Relaxed structures: P63/mmc Zr2InN(0001) on P63/mmc MoS2(0001)

1 cell of Zr2InN(0001) on 1 of MoS2(0001), with [1-210] along [11-20]; the film is strained by −3.4% and −3.4% in the plane and +2.3% along its normal. The learned potential PET-MAD placed the film on the substrate, for up to three pairs of terminations. DFT then relaxed up to 6 Å on each side of the interface, with the rest of the substrate held and the rest of the film rigid, and the same atoms of each slab alone.

The interface (2 In, 4 Mo, 2 N, 8 S and 4 Zr atoms), relaxed in r2SCAN+rVV10:
20
Lattice="3.1748 0 0 -1.5874 2.7494 0 0 0 50.4" pbc="T T F"
S 1.586 0.918 7.08
Mo -0.002 1.833 8.636
S 1.585 0.918 10.191
S 0 1.833 13.241
Mo 1.587 0.916 14.797
S 0 1.833 16.352
S 1.587 0.916 19.442
Mo 0 1.833 20.998
S 1.587 0.916 22.554
S -0.023 1.849 25.568
Mo 1.563 0.933 27.101
S -0.025 1.851 28.776
Zr 1.562 0.935 30.605
N -0.023 1.85 31.949
Zr 3.155 0.015 33.236
In 1.572 0.929 35.746
Zr 3.158 0.014 38.257
N -0.017 1.847 39.561
Zr 1.569 0.93 40.834
In 3.163 0.004 43.386

The strained slab of P63/mmc Zr2InN(0001) alone (2 In, 2 N and 4 Zr atoms), relaxed in r2SCAN+rVV10:
8
Lattice="3.1748 0 0 -1.5874 2.7494 0 0 0 25.92" pbc="T T F"
Zr 1.581 0.926 6.588
N -0.016 1.848 7.876
Zr 3.161 0.015 9.148
In 1.565 0.935 11.671
Zr 3.151 0.02 14.182
N -0.024 1.853 15.486
Zr 1.562 0.935 16.759
In 3.156 0.01 19.311
